Relaxed surfaces of PdRuF6 (R-3)

Miller indices refer to the conventional cell with roughly a = 5.2 Å, c = 14.5 Å. A slab's termination, or an adsorbate's site, needn't be the most stable one. Unless it was free, the lattice is the bulk crystal's, which may come from another functional.

A (01-12) slab (24 F, 4 Pd and 4 Ru atoms), relaxed in r2SCAN:
32
Lattice="5.0362 0 0 -0.0235 5.5872 0 0 0 29.074" pbc="T T F"
F 1.793 3.487 7.24
F 4.131 2.801 8.345
F 3.316 5.445 8.313
Ru 2.529 3.756 8.888
Pd 0.011 0.978 8.987
F 1.773 2.074 9.512
F 0.958 4.723 9.505
F 3.284 4.03 10.642
F 4.227 1.202 10.972
F 1.58 0.507 12.069
F 0.755 3.133 12.107
Ru 0.024 1.468 12.68
Pd 2.535 4.263 12.671
F 3.503 2.433 13.293
F 4.302 5.391 13.259
F 0.834 1.726 14.418
F 1.741 4.5 14.656
F 3.31 0.834 15.814
F 4.109 3.793 15.781
Pd 0.041 1.963 16.403
Ru 2.552 4.758 16.394
F 1.019 0.132 17.005
F 1.82 3.093 16.967
F 3.384 5.024 18.102
F 4.326 2.195 18.432
F 1.616 1.503 19.569
F 0.801 4.152 19.562
Pd 2.563 5.248 20.087
Ru 0.044 2.469 20.186
F 3.478 3.425 20.728
F 4.294 0.781 20.761
F 0.78 2.739 21.834

A (11-23) slab (60 F, 10 Pd and 10 Ru atoms, net moment 1.7 μB), relaxed in r2SCAN:
80
Lattice="8.7624 0 0 -2.863 10.7659 0 0 0 25.8014" pbc="T T F"
F 4.836 8.539 7.183
F 3.269 10.751 7.227
F 0.032 0.355 7.265
F 7.281 5.452 7.317
F 5.907 3.11 7.407
F 4.633 5.604 7.42
Pd 3.866 7.257 8.344
Ru 4.661 10.201 8.253
Ru 6.035 4.654 8.404
F 7.421 0.986 9.395
F 2.947 5.926 9.447
F 0.282 6.319 9.448
F 3.315 8.989 9.366
F 5.985 9.416 9.421
F 1.539 0.982 9.518
F 4.211 1.026 9.518
Pd 0.096 2.427 9.488
F 7.425 3.871 9.505
F 6.094 6.29 9.497
F 4.72 3.923 9.609
Pd -1.255 7.864 9.622
F 1.487 3.866 9.77
F 0.173 9.415 9.754
Ru 2.98 0.365 10.688
Ru 1.505 5.587 10.707
F 1.583 7.351 11.511
F 4.64 7.51 11.515
F 2.976 2.061 11.614
F 6.11 2.111 11.582
Pd 3.041 8.944 11.698
Pd 4.525 3.558 11.752
F -1.406 7.53 11.799
F 1.51 10.459 11.836
F 2.799 4.931 11.924
F 0.091 5.045 11.896
F -1.188 10.4 11.9
F 0.03 2.092 11.966
F 5.998 5.118 11.974
F 4.535 10.492 11.986
Ru 5.909 6.851 12.835
Ru 7.333 1.433 12.911
F 5.84 8.573 13.734
F 7.242 3.144 13.82
F 4.481 6.206 13.816
F 5.885 0.775 13.89
F 4.377 3.218 13.9
F 2.787 8.653 13.887
F 1.672 3.313 13.978
Pd -0.054 4.71 14.034
F 0.087 8.592 13.976
Pd -1.439 10.11 14.085
F -0.177 0.772 14.249
F -1.608 6.197 14.159
F 1.48 6.232 14.209
F 2.914 0.894 14.32
Ru 3.015 2.651 15.127
Ru 1.498 7.932 15.116
F 1.434 9.696 16.037
F -0.264 4.212 16.143
F 3.026 4.386 16.051
Pd 5.685 0.363 16.278
F 5.788 4.386 16.268
Pd 4.381 5.844 16.299
F 0.294 7.294 16.326
F 2.951 7.293 16.268
F 4.301 9.677 16.275
F 7.059 1.826 16.402
F 4.272 1.883 16.37
F 5.757 7.326 16.384
F -1.775 10.061 16.432
F 1.669 2.313 16.488
Ru 7.164 3.587 17.389
Pd 0.58 1.026 17.483
Ru 5.594 8.886 17.517
F 7.354 5.179 18.3
F -0.179 2.674 18.394
F 5.919 2.879 18.529
F 4.298 7.992 18.494
F -1.799 8.334 18.562
F 5.374 10.546 18.568

A (11-26) slab (36 F, 6 Pd and 6 Ru atoms), relaxed in r2SCAN:
48
Lattice="7.5377 0 0 -3.4433 8.0576 0 0 0 25.8053" pbc="T T F"
F 4.695 4.953 7.236
F 5.725 2.504 7.295
F -0.438 4.542 8.328
Ru 5.315 3.817 8.531
Pd 1.554 3.857 8.621
F 3.533 3.094 8.737
F 2.264 5.912 8.908
F 4.563 0.234 9.005
F 5.992 2.681 9.926
F 4.903 5.147 9.892
F 3.617 7.933 10.057
Pd -1.932 7.133 10.343
Ru 1.841 7.185 10.269
F 0.089 6.392 10.512
F 2.157 1.113 10.597
F 1.088 3.557 10.773
F 2.573 5.997 11.596
F 4.91 0.406 11.67
F 3.62 3.141 11.765
Ru 1.868 2.384 12.034
Pd 5.64 2.399 12.065
F 0.116 1.633 12.315
F -1.208 4.425 12.363
F -2.303 6.897 12.51
F 2.649 1.195 13.295
F 1.554 3.668 13.441
F 0.231 6.458 13.489
Pd 2.244 5.693 13.739
Ru -1.521 5.708 13.77
F 4.265 4.951 14.039
F 2.976 7.685 14.136
F 5.312 2.094 14.208
F -0.741 4.534 15.031
F -1.81 6.978 15.208
F 0.258 1.7 15.293
Ru 6.044 0.907 15.536
Pd 2.279 0.959 15.461
F 4.268 0.159 15.747
F 2.981 2.944 15.913
F 1.893 5.411 15.877
F 3.321 7.86 16.801
F 5.62 2.181 16.896
F 4.352 4.998 17.068
Pd -1.207 4.236 17.182
Ru 2.569 4.275 17.273
F 0.785 3.55 17.475
F 2.158 5.588 18.509
F 3.188 3.139 18.569

A (01-15) slab (60 F, 10 Pd and 10 Ru atoms, net moment 2 μB), relaxed in r2SCAN:
80
Lattice="9.0382 0 0 2.828 9.7252 0 0 0 27.2678" pbc="T T F"
F 6.047 4.064 7.166
F 7.692 8.816 7.151
F 6.216 6.75 7.725
F 4.168 2.444 7.989
F 5.162 8.99 8.439
Pd 4.399 7.054 8.493
F 3.967 5.068 8.588
Ru 6.994 8.267 8.734
Ru 5.312 3.65 8.788
F 6.686 2.284 9.04
F 8.567 7.17 9.12
F 2.706 7.616 9.389
F 1.455 2.815 9.523
F 4.925 0.103 9.629
F 6.465 5.007 9.681
Pd 6.883 0.477 9.995
Pd 8.437 5.317 10.005
F 8.852 0.857 10.311
F 10.364 5.685 10.447
F 4.603 3.191 10.519
F 6.28 7.783 10.461
F 8.434 3.541 10.964
F 9.867 8.457 11.082
Ru 0.891 2.276 11.174
Ru 2.292 7.163 11.245
F 2.374 1.028 11.316
F 3.797 5.937 11.385
F 3.388 8.511 11.984
F 6.511 1.706 12.112
F 1.959 3.6 12.084
F 7.958 6.489 12.158
Pd 5.559 8.874 12.306
Pd 4.067 4.059 12.443
F 7.647 9.361 12.545
F 6.179 4.491 12.681
F 9.276 1.725 12.89
F 10.795 6.635 13.012
F 5.717 7.045 13.427
F 4.268 2.159 13.456
Ru 5.752 0.933 13.627
Ru 7.182 5.803 13.688
F 10.064 9.43 13.836
F 8.639 4.549 13.906
F 2.122 0.096 14.217
F 3.654 4.958 14.399
F 6.726 2.204 14.706
F 8.164 7.112 14.717
Pd 8.854 2.629 14.858
Pd 10.249 7.567 14.922
F 4.956 0.165 15.122
F 1.921 3.06 15.142
F 3.358 7.899 15.194
F 6.422 5.093 15.301
F 9.147 0.747 15.891
F 10.52 5.649 15.885
Ru 4.461 9.266 15.959
Ru 2.946 4.4 16.096
F 5.913 7.987 16.077
F 4.467 3.181 16.388
F 2.608 1.013 16.8
F 8.364 3.48 16.804
F 9.6 8.637 16.781
F 3.998 5.791 16.967
Pd 6.1 6.132 17.15
Pd 4.529 1.344 17.26
F 6.506 1.666 17.621
F 8.159 6.548 17.554
F 2.322 3.852 17.721
F 4.091 8.758 17.787
F 7.273 9.162 18.072
F 6.343 4.355 18.344
Ru 7.682 2.98 18.532
Ru 8.862 8.093 18.485
F 9.035 1.589 18.713
F 10.676 7.361 18.795
Pd 11.443 9.311 18.766
F 8.828 4.181 19.329
F 9.609 9.597 19.544
F 8.128 7.517 20.046
F 6.967 2.525 20.147

A (2-1-16) slab (36 F, 6 Pd and 6 Ru atoms), relaxed in r2SCAN:
48
Lattice="7.5063 0 0 -3.4002 8.0759 0 0 0 26.8617" pbc="T T F"
F 4.149 6.357 7.265
F 1.05 0.23 8.766
F -1.266 5.873 8.826
F 0.111 3.103 9.021
Ru 4.467 6.611 9.047
Pd 0.697 6.588 9.155
F 2.687 7.337 9.283
F 3.748 4.823 9.399
F 2.12 2.489 10.642
F 1.174 4.977 10.569
F 3.482 0.005 10.651
Ru 0.363 3.269 10.827
Pd 4.095 3.308 10.889
F -2.715 6.765 10.941
F -0.432 1.531 11.148
F -1.385 4.049 11.075
F 2.078 7.335 12.234
F 4.482 1.789 12.353
F 3.425 4.722 12.416
Ru 3.753 0.008 12.553
Pd 4.109 8.04 12.572
F 0.655 3.444 12.725
F -0.377 6.302 12.77
F 2.021 0.724 12.891
F 5.467 4.033 13.971
F 6.834 1.313 14.137
F 4.466 6.531 14.092
Ru 3.736 4.749 14.31
Pd -0.021 4.793 14.291
F 4.063 0.035 14.447
F 3.006 2.969 14.509
F 2.01 5.499 14.629
F 0.414 3.227 15.714
F 1.367 0.708 15.787
F -0.703 6.068 15.921
Pd 3.394 1.448 15.972
Ru -0.381 1.488 16.035
F 5.368 2.268 16.22
F 4.006 4.753 16.211
F 2.914 7.856 16.293
F 0.34 8.011 17.464
F 1.401 5.497 17.58
Pd 3.391 6.246 17.708
F -0.128 1.655 17.841
Ru -0.379 6.222 17.816
F -2.152 6.96 18.036
F -1.068 4.527 18.097
F -0.06 6.476 19.598

A (10-10) slab (48 F, 8 Pd and 8 Ru atoms), relaxed in r2SCAN:
64
Lattice="5.0362 0 0 0.0275 14.2586 0 0 0 27.5634" pbc="T T F"
F 2.795 10.573 7.227
F 1.4 12.971 7.661
F 1.044 1.466 8.647
Pd 5.02 14.074 8.631
F 0.64 10.447 8.679
Ru 2.275 11.511 8.702
F 4.262 3.46 8.84
F 4.003 12.402 8.759
F 3.696 0.92 9.821
F 3.108 10.252 9.938
Ru 0.103 2.478 10.087
Pd 4.856 9.226 10.061
F 3.1 5.972 10.235
F 1.546 8.164 10.151
F 1.794 12.646 10.193
F 1.53 3.628 10.293
F 0.849 1.206 11.349
F 4.214 3.325 11.538
Ru 2.402 7.044 11.531
F 4.049 8.114 11.507
F 0.787 6.016 11.604
Pd 2.582 14.16 11.563
F 4.361 12.986 11.676
F 0.856 10.759 11.849
F 3.196 5.967 12.927
F 1.759 8.238 12.883
Pd 4.951 4.699 13.044
F 3.521 10.765 13.044
F 1.678 3.451 13.08
Ru 0.071 11.869 13.093
F 1.635 13.02 13.136
F 3.226 1.203 13.154
F 0.848 1.191 14.429
F 4.293 13.008 14.411
Ru 2.412 2.342 14.472
F 3.998 3.446 14.521
Pd 2.568 9.512 14.52
F 0.805 10.76 14.485
F 4.322 8.244 14.636
F 0.724 5.973 14.681
F 1.627 3.452 15.716
F 3.157 1.224 15.889
Pd 4.937 0.051 16.002
Ru 0.08 7.167 16.033
F 1.695 8.197 15.962
F 3.304 10.885 16.028
F 3.47 6.097 16.057
F 1.633 13.004 16.214
F 4.417 8.24 17.329
F 0.95 10.584 17.271
F 0.688 1.566 17.372
F 0.936 6.048 17.413
Pd 2.663 4.986 17.502
Ru 2.378 11.734 17.478
F 4.41 3.959 17.626
F 3.821 13.291 17.743
F 3.253 10.753 18.727
F 3.515 1.809 18.807
Pd 2.498 0.138 18.933
Ru 0.207 2.7 18.863
F 1.842 3.765 18.886
F 1.435 12.747 18.916
F 1.082 1.242 19.904
F 4.725 3.639 20.338
